Relaxed structures from a DFT study of these cases:
- an N dangling bond (backed by two Si) with added H near the interface of SiO2 on Si3N4
- an N dangling bond (backed by two Si) near the interface of SiO2 on Si3N4

They can include metastable forms and reference structures, such as a clean host or a free molecule. Learned potentials proposed many of the starting structures, and made any amorphous part.

A periodic cell (H10N81O75Si97, charge +2, net moment 1 μB), relaxed in r2SCAN:
263
Lattice="11.3 0 0 0 11.3 0 0.0291 0.0511 25.4063" pbc="T T T"
O 8.423 8.812 0.009
O 6.309 10.124 0.123
Si 6.869 8.6 0.235
N 1.815 6.473 0.319
Si 3.21 9.726 0.276
O 10.506 10.576 0.312
O 9.005 5.88 0.381
N 10.729 7.864 0.425
Si 9.656 2.247 0.652
O 4.988 5.927 0.79
N 4.178 8.356 0.791
O 11.09 2.96 0.944
N 1.673 9.274 0.858
Si 1.159 2.022 1.035
Si 6.115 4.797 1.052
N 3.786 11.142 1.074
N 8.308 3.074 1.238
Si 3.485 3.819 1.297
Si 5.517 10.903 1.25
Si 10.033 6.609 1.388
N 6.271 1.024 1.605
O 2.563 2.53 1.664
N 5.096 3.503 1.705
N 9.286 0.869 1.838
N 6.603 7.949 1.842
Si 1.579 6.147 1.942
Si 10.639 11.118 1.857
Si 7.783 1.579 2.033
N 11.241 5.531 1.997
N 0.679 0.894 2.213
N 2.741 4.956 2.316
N 7.114 5.261 2.41
Si 4.983 8.388 2.357
Si 1.317 9.195 2.55
Si 5.53 2.155 2.704
Si 8.048 3.872 2.731
N 5.176 10.038 2.772
Si 7.402 6.896 2.91
N 9.154 7.079 2.916
H 10.283 9.046 2.884
N 10.99 9.774 2.862
Si 3.753 11.033 2.864
N 1.512 7.556 3.053
N 7.101 2.537 3.381
Si 11.005 4.644 3.433
N 2.379 10.204 3.493
N 4.316 1.266 3.627
N 9.489 3.893 3.696
Si 0.729 1.721 3.806
N 0.895 3.453 3.753
Si 2.419 4.262 3.83
N 4.368 7.674 3.808
H 9.705 1.609 3.871
N 10.476 1.325 4.455
Si 9.71 6.764 4.544
N 11.204 6.024 4.649
N 6.845 7.195 4.593
N 2.478 5.69 4.719
Si 1.411 6.944 4.691
N 1.957 1.155 4.908
N 3.445 3.525 4.992
Si 3.537 1.864 5.099
Si 1.923 10.728 5.071
H 7.404 2.415 5.171
Si 5.228 7.147 5.183
N 8.561 5.544 5.277
Si 9.055 3.914 5.391
Si 10.298 0.279 5.719
N 0.345 10.414 5.669
N 9.253 7.827 5.845
N 8.049 2.668 5.935
Si 3.311 4.974 5.966
Si 7.814 6.849 5.985
N 4.875 5.641 6.062
N 1.86 7.72 6.201
N 3.074 10.154 6.241
H 10.931 4.894 6.268
N 8.951 10.722 6.336
H 5.555 10.654 6.427
N 10.224 4.229 6.584
N 5.089 8.253 6.56
N 4.187 1.535 6.683
Si 3.364 8.526 6.782
Si 9.3 9.092 6.942
Si 4.289 11.137 6.974
N 10.781 0.844 7.267
N 2.259 5.173 7.36
N 7.018 6.558 7.444
Si 0.397 10.587 7.376
Si 7.454 2.472 7.534
Si 5.802 5.263 7.475
N 6.075 3.538 7.663
Si 1.825 6.805 7.73
N 7.7 9.177 7.756
Si 7.969 10.914 7.802
N 6.785 0.871 7.925
Si 6.33 8.138 7.893
N 10.764 9.289 7.965
Si 4.669 2.55 8.096
N 1.611 0.208 8.156
N 0.576 3.154 8.247
Si 10.252 3.798 8.231
N 3.178 7.69 8.31
Si 0.54 1.497 8.482
N 8.949 2.686 8.466
Si 1.958 4.078 8.63
N 4.208 10.85 8.701
N 3.252 3.085 8.874
N 4.902 5.539 8.878
N 0.585 6.961 8.936
N 8.887 11.204 9.215
Si 5.649 0.377 9.259
Si 0.246 8.604 9.329
N 10.204 4.876 9.545
Si 4.289 7.019 9.462
N 5.612 8.153 9.483
Si 2.599 10.972 9.457
Si 9.37 1.51 9.654
N 5.087 1.869 9.718
H 5.257 4.985 9.651
N 1.691 9.554 9.872
N 11.061 1.294 9.993
H 9.323 4.935 10.037
N 1.684 4.821 10.161
Si 0.234 5.749 10.205
N 6.475 10.647 10.288
Si 3.557 2.313 10.434
N 2.387 1.012 10.655
Si 8.044 11.193 10.715
N 10.891 8.701 10.898
Si 5.857 9.148 10.874
N 8.402 1.611 11.024
N 3.831 6.504 11.038
H 8.781 7.072 11.025
Si 0.627 0.873 11.417
Si 2.904 5.025 11.366
Si 1.164 9.223 11.487
N 3.656 3.487 11.715
N 11.143 6.26 11.826
Si 9.948 7.556 11.777
O 7.045 8.76 11.937
N 4.449 9.192 11.914
Si 3.75 7.649 12.333
N 0.942 10.69 12.287
N 8.699 10.776 12.255
N 2.015 8.014 12.397
Si 9.063 1.191 12.541
N 10.769 1.617 12.612
O 2.196 5.412 12.781
O 5.595 4.756 12.92
Si 1.124 6.617 12.945
Si 7.429 9.948 13.033
N 6.08 11.077 13.035
Si 4.526 3.554 13.273
N 9.596 8.176 13.326
Si 4.598 10.262 13.335
O 3.249 11.151 13.523
O 5.401 2.251 13.589
H 10.194 8.966 13.552
O 8.028 1.645 13.72
N 4.641 7.062 13.75
Si 1.693 10.759 13.828
Si 6.002 5.972 13.915
O 7.446 6.768 13.884
Si 6.488 1.153 13.988
Si 0.112 1.911 14.16
O 1.22 3.075 14.171
O 0.804 6.889 14.515
Si 8.402 7.945 14.54
O 0.88 0.564 14.636
O 3.602 3.764 14.624
O 1.518 9.42 14.674
N 7.556 9.448 14.67
N 4.83 9.552 14.905
O 10.261 2.233 15.217
O 6.188 5.164 15.316
Si 4.5 7.921 15.253
Si 2.249 3.292 15.428
O 6.359 0.529 15.491
Si 1.511 8.018 15.472
Si 6.266 10.187 15.663
O 3.031 7.614 15.83
O 9.121 7.765 15.966
O 2.425 1.865 16.233
O 5.629 7.404 16.32
O 1.512 4.356 16.453
Si 6.324 5.97 16.715
Si 10.234 2.005 16.819
O 10.495 5.783 16.825
O 0.792 8.242 16.886
O 8.74 1.547 17.15
Si 9.3 6.785 17.242
O 0.079 0.963 17.254
O 7.817 6.102 17.329
O 6.138 9.944 17.263
Si 1.685 0.896 17.371
Si 0.204 4.666 17.416
O 1.962 10.572 17.471
O 10.578 3.363 17.588
O 5.455 5.135 17.746
Si 1.206 9.259 18.101
O 4.672 2.787 18.351
Si 7.96 1.784 18.538
O 7.267 3.25 18.572
Si 5.817 10.765 18.636
O 6.824 0.694 18.706
O 2.251 1.579 18.729
Si 5.789 3.904 18.725
O 9.666 7.507 18.659
O 11.084 9.715 18.737
O 4.361 0.155 18.761
O 0.605 5.126 18.898
Si 3.82 1.644 19.122
O 2.086 8.397 19.185
Si 9.971 8.848 19.54
O 9.042 1.495 19.698
O 8.552 9.579 19.772
O 6.018 9.833 19.952
O 5.724 4.601 20.176
O 3.841 6.566 20.208
Si 0.74 4.98 20.5
Si 2.507 7.471 20.468
O 3.93 2.116 20.663
O 1.832 3.807 20.728
O 1.322 6.444 20.946
Si 7.364 9.844 20.858
O 10.6 8.743 21.049
Si 4.835 5.604 21.077
Si 8.952 0.994 21.232
O 10.651 4.553 21.288
Si 3.135 3.242 21.5
O 7.653 11.328 21.498
O 10.223 0.069 21.612
O 2.885 8.47 21.703
O 8.941 2.414 22.025
O 3.98 4.547 21.975
O 5.806 6.513 21.979
O 7.279 8.71 22.02
Si 10.822 9.962 22.123
Si 10.036 3.545 22.438
O 1.098 10.275 22.373
O 2.665 2.447 22.808
Si 6.824 7.391 22.858
Si 2.18 9.216 22.934
O 11.27 2.657 22.975
O 8.114 6.491 23.286
O 10.103 9.451 23.487
Si 1.394 2.914 23.647
O 9.344 4.308 23.707
O 1.431 4.598 23.745
O 1.274 8.147 23.771
O 3.678 6.533 23.975
O 3.218 9.831 24.043
Si 8.344 5.354 24.424
N 6.12 7.764 24.39
Si 2.538 5.488 24.541
H 9.587 1.766 24.705
O 1.485 1.86 24.889
O 6.921 4.768 25.007
Si 4.699 7.152 25.102
Si 9.955 9.256 25.069
O 3.365 4.23 25.16
Si 1.081 7.985 25.355

A periodic cell (H10N81O75Si97, charge +3), relaxed in r2SCAN:
263
Lattice="11.3 0 0 0 11.3 0 0.0291 0.0511 25.4063" pbc="T T T"
Si 6.905 8.686 0.017
O 6.265 10.18 0.008
Si 3.197 9.744 0.238
N 1.819 6.47 0.331
O 10.577 10.592 0.304
O 8.989 5.919 0.354
N 10.735 7.883 0.378
Si 9.675 2.209 0.623
O 5.05 5.944 0.719
N 4.193 8.352 0.699
O 11.095 2.939 0.94
Si 6.112 4.739 0.947
N 1.702 9.253 0.874
Si 1.167 2.008 1.045
N 3.776 11.153 1.054
N 8.341 3.051 1.227
Si 5.505 10.95 1.168
Si 3.475 3.818 1.316
Si 10.067 6.624 1.333
N 6.285 1.03 1.589
N 6.692 7.995 1.616
O 2.555 2.538 1.697
N 5.098 3.494 1.679
N 9.287 0.831 1.802
Si 10.661 11.109 1.866
Si 7.807 1.56 2.028
N 11.232 5.546 2.014
Si 1.587 6.15 1.962
Si 5.113 8.45 2.13
N 0.692 0.884 2.227
N 2.755 4.965 2.347
N 7.135 5.229 2.281
Si 7.451 6.86 2.596
Si 1.339 9.181 2.568
Si 5.54 2.152 2.694
Si 8.061 3.852 2.701
N 5.2 10.026 2.702
N 9.126 7.132 2.86
H 10.305 9.031 2.881
N 11.014 9.756 2.853
Si 3.761 11.027 2.852
N 1.542 7.542 3.098
N 7.108 2.54 3.37
Si 10.979 4.67 3.472
N 2.423 10.17 3.51
N 4.337 1.251 3.617
N 9.454 3.933 3.741
Si 0.703 1.706 3.83
N 0.859 3.458 3.774
N 5.089 7.549 3.757
Si 2.389 4.255 3.852
H 9.682 1.755 4.026
N 6.308 7.135 4.045
N 10.457 1.285 4.46
Si 9.52 6.774 4.521
N 11.075 6.049 4.668
Si 1.341 6.93 4.744
N 2.425 5.675 4.764
N 1.966 1.137 4.893
N 3.436 3.517 4.995
Si 3.535 1.848 5.094
N 8.213 5.667 5.089
Si 1.913 10.705 5.098
H 7.433 2.379 5.207
Si 8.838 4.084 5.37
Si 5.351 7.027 5.513
N 0.351 10.395 5.683
Si 10.28 0.265 5.766
N 8.024 2.738 5.971
Si 3.273 4.942 6.001
N 9.304 7.655 6.044
N 4.891 5.548 6.163
N 1.885 7.701 6.235
N 3.121 10.116 6.228
N 8.919 10.617 6.287
H 5.579 10.645 6.429
H 10.531 5.243 6.489
N 4.188 1.512 6.668
Si 8.465 6.276 6.659
N 5.195 8.233 6.658
Si 3.379 8.521 6.841
N 9.671 4.819 6.888
Si 9.332 9.071 6.981
Si 4.311 11.118 6.979
N 10.708 0.855 7.287
N 2.281 5.173 7.401
Si 0.373 10.669 7.396
Si 7.438 2.441 7.584
Si 5.8 5.16 7.615
N 7.079 6.415 7.596
N 6.036 3.47 7.712
Si 1.839 6.798 7.774
Si 8.013 10.873 7.816
N 6.806 0.83 7.932
N 7.782 9.119 7.875
Si 6.452 8.079 8.001
N 10.792 9.308 7.977
Si 4.596 2.505 8.108
N 0.432 3.279 8.114
N 1.62 0.281 8.15
N 3.207 7.672 8.342
Si 0.478 1.571 8.363
Si 10.12 3.903 8.36
N 8.892 2.733 8.519
Si 1.877 4.069 8.638
N 4.209 10.827 8.697
N 3.152 3.027 8.863
N 0.568 6.947 8.946
N 4.874 5.49 8.968
N 8.911 11.197 9.232
Si 5.647 0.356 9.267
Si 0.253 8.62 9.333
Si 2.575 10.997 9.447
Si 4.303 7.007 9.513
N 5.652 8.108 9.537
Si 9.404 1.502 9.64
N 5.042 1.845 9.708
N 10.132 4.931 9.705
H 5.219 4.963 9.767
N 1.698 9.559 9.867
N 11.106 1.394 9.961
N 1.655 4.805 10.183
Si 0.226 5.769 10.263
N 6.479 10.644 10.306
Si 3.525 2.298 10.447
H 9.43 4.734 10.407
N 2.399 0.991 10.696
Si 8.055 11.201 10.721
N 10.903 8.703 10.904
Si 5.875 9.147 10.907
N 8.427 1.612 11.015
N 3.81 6.507 11.069
H 8.78 7.094 11.073
Si 0.637 0.899 11.393
Si 2.887 5.022 11.383
Si 1.173 9.236 11.489
N 3.656 3.492 11.709
Si 9.955 7.582 11.806
N 11.15 6.286 11.875
N 4.459 9.193 11.927
O 7.06 8.764 11.966
N 0.935 10.704 12.278
N 8.707 10.786 12.265
Si 3.745 7.661 12.355
N 2.019 8.032 12.42
Si 9.078 1.203 12.538
N 10.779 1.634 12.599
O 2.194 5.419 12.801
O 5.596 4.772 12.913
Si 1.135 6.634 12.978
Si 7.443 9.963 13.047
N 6.087 11.085 13.045
Si 4.533 3.563 13.269
Si 4.603 10.274 13.336
N 9.61 8.206 13.354
O 3.247 11.142 13.537
O 5.411 2.262 13.576
H 10.225 8.975 13.604
O 8.037 1.659 13.714
N 4.651 7.074 13.765
Si 1.681 10.766 13.823
Si 6.016 5.98 13.916
O 7.454 6.786 13.882
Si 6.499 1.17 13.986
Si 0.122 1.926 14.146
O 1.239 3.08 14.157
O 0.818 6.894 14.545
O 0.88 0.577 14.631
O 3.615 3.774 14.622
Si 8.409 7.955 14.553
O 1.494 9.434 14.681
N 7.561 9.46 14.686
N 4.853 9.559 14.907
O 10.272 2.255 15.205
O 6.212 5.169 15.311
Si 4.515 7.927 15.27
Si 2.261 3.293 15.421
O 6.366 0.549 15.492
Si 1.517 8.037 15.485
Si 6.282 10.21 15.672
O 3.043 7.649 15.842
O 9.119 7.764 15.979
O 2.442 1.865 16.222
O 5.645 7.407 16.329
O 1.517 4.35 16.447
Si 6.334 5.968 16.715
Si 10.245 2 16.803
O 10.498 5.772 16.823
O 0.806 8.24 16.903
O 8.755 1.521 17.127
O 0.091 0.958 17.233
Si 9.306 6.773 17.245
O 7.822 6.096 17.343
O 6.146 9.954 17.266
Si 1.695 0.897 17.354
Si 0.209 4.654 17.409
O 1.987 10.574 17.455
O 10.583 3.353 17.589
O 5.442 5.13 17.724
Si 1.231 9.27 18.099
O 4.669 2.768 18.322
Si 7.966 1.788 18.505
O 7.269 3.249 18.501
Si 5.823 10.774 18.637
O 6.83 0.703 18.711
O 2.25 1.575 18.72
Si 5.788 3.883 18.679
O 9.686 7.504 18.653
O 11.108 9.734 18.722
O 4.362 0.145 18.764
O 0.621 5.115 18.89
Si 3.818 1.636 19.109
O 2.107 8.413 19.192
Si 9.99 8.859 19.502
O 9.045 1.535 19.677
O 8.577 9.608 19.71
O 6.038 9.841 19.951
O 5.731 4.557 20.141
O 3.853 6.54 20.159
Si 2.533 7.457 20.447
Si 0.762 4.975 20.488
O 3.939 2.107 20.651
O 1.844 3.797 20.735
Si 7.408 9.854 20.813
O 1.345 6.438 20.937
Si 4.847 5.575 21.021
O 10.609 8.752 21.015
Si 8.987 1.007 21.199
O 10.678 4.549 21.288
O 10.286 0.101 21.541
Si 3.155 3.234 21.492
O 7.709 11.318 21.488
O 2.944 8.428 21.703
O 5.837 6.493 21.898
O 8.972 2.41 22.026
O 4.002 4.543 21.956
O 7.353 8.689 21.951
Si 10.882 9.992 22.043
O 1.167 10.268 22.279
Si 10.076 3.531 22.427
O 2.704 2.452 22.819
Si 6.86 7.372 22.751
Si 2.217 9.213 22.891
O 11.301 2.633 22.974
O 8.129 6.47 23.24
O 10.211 9.513 23.438
Si 1.421 2.897 23.648
O 9.404 4.305 23.711
O 1.435 4.581 23.764
O 1.316 8.165 23.767
O 3.669 6.513 23.941
O 3.222 9.866 24.016
N 6.12 7.795 24.258
Si 8.373 5.342 24.376
Si 2.535 5.481 24.544
H 9.597 1.749 24.67
O 1.521 1.854 24.903
O 6.95 4.716 24.931
Si 4.731 7.145 25.004
Si 10.016 9.31 25.002
O 3.377 4.245 25.184
O 8.475 8.98 25.226
Si 1.103 7.987 25.344

A periodic cell (H10N81O75Si97, charge +3), relaxed in r2SCAN:
263
Lattice="11.3 0 0 0 11.3 0 0.0291 0.0511 25.4063" pbc="T T T"
O 8.425 8.825 0.031
O 6.301 10.122 0.096
Si 6.871 8.599 0.23
N 1.82 6.468 0.315
Si 3.207 9.688 0.263
O 10.516 10.578 0.305
O 9.008 5.872 0.384
N 10.728 7.862 0.42
Si 9.666 2.251 0.649
O 4.997 5.927 0.791
N 4.178 8.336 0.777
N 1.674 9.266 0.857
Si 1.158 2.025 1.045
O 11.094 2.971 0.965
Si 6.12 4.789 1.042
N 3.789 11.122 1.08
N 8.313 3.071 1.234
Si 5.53 10.919 1.216
Si 3.489 3.812 1.297
Si 10.033 6.612 1.383
N 6.276 1.023 1.609
O 2.575 2.515 1.667
N 5.1 3.497 1.704
N 9.29 0.866 1.837
Si 1.595 6.144 1.938
N 6.602 7.966 1.853
Si 10.641 11.111 1.851
Si 7.793 1.581 2.032
N 11.251 5.547 2.004
N 0.677 0.892 2.22
N 2.743 4.946 2.32
N 7.115 5.258 2.4
Si 4.957 8.344 2.354
Si 1.312 9.197 2.547
Si 5.539 2.16 2.708
Si 8.053 3.874 2.724
N 5.12 10.031 2.697
Si 7.403 6.886 2.901
N 9.152 7.074 2.916
H 10.276 9.046 2.898
N 10.99 9.768 2.852
Si 3.726 11.062 2.881
N 1.539 7.558 3.057
N 7.108 2.537 3.379
Si 11.008 4.647 3.433
N 2.369 10.211 3.496
N 4.323 1.265 3.633
N 9.488 3.907 3.691
H 9.703 1.503 3.82
Si 0.707 1.72 3.822
N 0.892 3.451 3.753
Si 2.414 4.253 3.832
N 4.402 7.641 3.795
N 10.458 1.345 4.472
Si 9.705 6.763 4.545
N 11.204 6.03 4.647
N 6.848 7.137 4.597
N 2.465 5.677 4.728
Si 1.412 6.943 4.695
N 1.955 1.154 4.906
N 3.442 3.52 5
Si 3.53 1.858 5.107
Si 1.888 10.727 5.087
H 7.397 2.403 5.184
Si 5.213 7.121 5.157
N 8.568 5.537 5.301
Si 9.053 3.895 5.382
N 0.33 10.4 5.672
Si 10.282 0.311 5.763
N 9.255 7.817 5.847
N 8.038 2.669 5.945
Si 3.303 4.967 5.973
Si 7.826 6.843 6.011
N 4.866 5.637 6.07
N 1.871 7.711 6.206
N 3.088 10.152 6.221
H 10.921 4.912 6.267
N 8.915 10.697 6.278
H 5.561 10.621 6.447
N 10.215 4.246 6.589
N 5.072 8.206 6.582
N 4.194 1.525 6.682
Si 3.35 8.538 6.777
Si 9.304 9.112 6.912
Si 4.291 11.128 6.98
N 10.748 0.872 7.283
N 2.264 5.181 7.371
Si 0.367 10.651 7.372
Si 7.45 2.483 7.548
Si 5.798 5.258 7.486
N 7.015 6.549 7.459
N 6.057 3.538 7.662
Si 1.816 6.809 7.732
N 7.704 9.169 7.761
Si 7.981 10.911 7.762
N 6.792 0.869 7.927
Si 6.354 8.132 7.92
N 10.757 9.312 7.96
Si 4.658 2.546 8.095
N 1.631 0.222 8.153
N 0.543 3.197 8.245
Si 10.212 3.831 8.25
N 3.171 7.711 8.325
Si 0.52 1.508 8.398
N 8.912 2.737 8.493
Si 1.948 4.089 8.641
N 4.214 10.843 8.703
N 3.235 3.083 8.873
N 4.89 5.549 8.879
N 0.58 6.969 8.929
N 8.881 11.204 9.199
Si 5.655 0.375 9.259
Si 0.237 8.621 9.307
Si 2.599 10.986 9.447
Si 4.295 7.026 9.478
N 5.616 8.153 9.496
Si 9.392 1.509 9.615
N 10.179 4.921 9.554
H 5.209 4.969 9.649
N 5.079 1.867 9.71
N 1.708 9.541 9.862
N 11.091 1.321 9.962
H 9.326 4.91 10.098
N 1.675 4.833 10.169
Si 0.225 5.768 10.205
N 6.475 10.653 10.299
Si 3.557 2.312 10.437
N 2.404 1.007 10.673
Si 8.049 11.201 10.706
N 10.909 8.706 10.895
Si 5.864 9.156 10.88
N 8.428 1.607 11
N 3.826 6.506 11.046
H 8.775 7.103 11.033
Si 0.639 0.892 11.397
Si 2.897 5.026 11.375
Si 1.183 9.221 11.482
N 3.656 3.493 11.714
N 11.143 6.287 11.826
Si 9.943 7.579 11.784
O 7.047 8.759 11.944
N 4.452 9.192 11.917
N 8.702 10.778 12.25
Si 3.754 7.653 12.34
N 0.958 10.696 12.267
N 2.022 8.016 12.403
Si 9.076 1.198 12.523
N 10.781 1.623 12.597
O 2.191 5.417 12.79
O 5.591 4.763 12.923
Si 1.124 6.624 12.954
Si 7.435 9.953 13.029
N 6.083 11.079 13.037
Si 4.525 3.557 13.276
N 9.602 8.192 13.337
Si 4.603 10.267 13.329
O 3.25 11.139 13.541
O 5.402 2.253 13.579
H 10.224 8.955 13.592
O 8.033 1.653 13.696
N 4.653 7.072 13.756
Si 1.686 10.762 13.825
Si 6.016 5.97 13.921
O 7.452 6.776 13.88
Si 6.497 1.163 13.979
Si 0.112 1.918 14.152
O 1.221 3.079 14.17
O 0.798 6.896 14.519
Si 8.407 7.945 14.549
O 0.875 0.567 14.625
O 3.603 3.766 14.625
O 1.494 9.421 14.663
N 7.549 9.447 14.671
N 4.852 9.547 14.901
O 10.254 2.228 15.205
O 6.202 5.168 15.319
Si 4.504 7.915 15.269
Si 2.249 3.291 15.432
O 6.369 0.539 15.484
Si 1.499 8.027 15.477
Si 6.28 10.203 15.675
O 3.027 7.633 15.823
O 9.123 7.769 15.973
O 2.425 1.861 16.228
O 5.63 7.399 16.33
O 1.515 4.358 16.453
Si 6.331 5.965 16.726
Si 10.231 2.002 16.81
O 10.503 5.789 16.826
O 0.789 8.248 16.891
O 8.739 1.541 17.145
O 0.079 0.963 17.243
O 7.824 6.105 17.334
Si 9.307 6.785 17.251
O 6.133 9.951 17.266
Si 1.683 0.897 17.371
Si 0.206 4.663 17.416
O 1.964 10.573 17.467
O 10.573 3.364 17.573
O 5.456 5.128 17.746
Si 1.208 9.263 18.108
O 4.672 2.782 18.353
Si 7.962 1.783 18.536
O 7.268 3.248 18.567
Si 5.815 10.768 18.647
O 6.824 0.694 18.706
O 2.248 1.581 18.728
Si 5.79 3.896 18.728
O 9.673 7.51 18.664
O 11.088 9.721 18.743
O 4.357 0.152 18.767
O 0.605 5.114 18.901
Si 3.816 1.642 19.125
O 2.091 8.395 19.183
Si 9.975 8.851 19.544
O 9.043 1.494 19.696
O 8.554 9.579 19.773
O 6.019 9.83 19.955
O 5.725 4.595 20.178
O 3.846 6.563 20.211
Si 0.742 4.976 20.503
Si 2.51 7.466 20.465
O 3.928 2.111 20.667
O 1.83 3.802 20.74
O 1.325 6.441 20.944
Si 7.367 9.843 20.859
Si 4.838 5.597 21.079
O 10.604 8.743 21.052
Si 8.95 0.994 21.23
O 10.653 4.552 21.293
Si 3.137 3.236 21.506
O 7.652 11.326 21.499
O 10.222 0.071 21.614
O 2.886 8.471 21.7
O 8.938 2.413 22.025
O 3.982 4.543 21.98
O 5.813 6.504 21.983
O 7.284 8.707 22.021
Si 10.819 9.964 22.122
Si 10.037 3.539 22.436
O 1.095 10.278 22.38
O 2.671 2.442 22.818
Si 6.836 7.384 22.85
Si 2.178 9.216 22.925
O 11.27 2.646 22.975
O 8.126 6.488 23.287
O 10.098 9.449 23.485
Si 1.392 2.904 23.646
O 9.353 4.298 23.715
O 1.429 4.588 23.752
O 1.279 8.145 23.768
O 3.682 6.521 23.967
O 3.219 9.832 24.039
Si 8.351 5.347 24.42
N 6.132 7.754 24.389
Si 2.541 5.478 24.534
H 9.613 1.764 24.705
O 1.478 1.858 24.899
O 6.926 4.761 25.001
Si 4.707 7.138 25.086
Si 9.955 9.259 25.065
O 3.371 4.227 25.163
Si 1.077 7.976 25.347
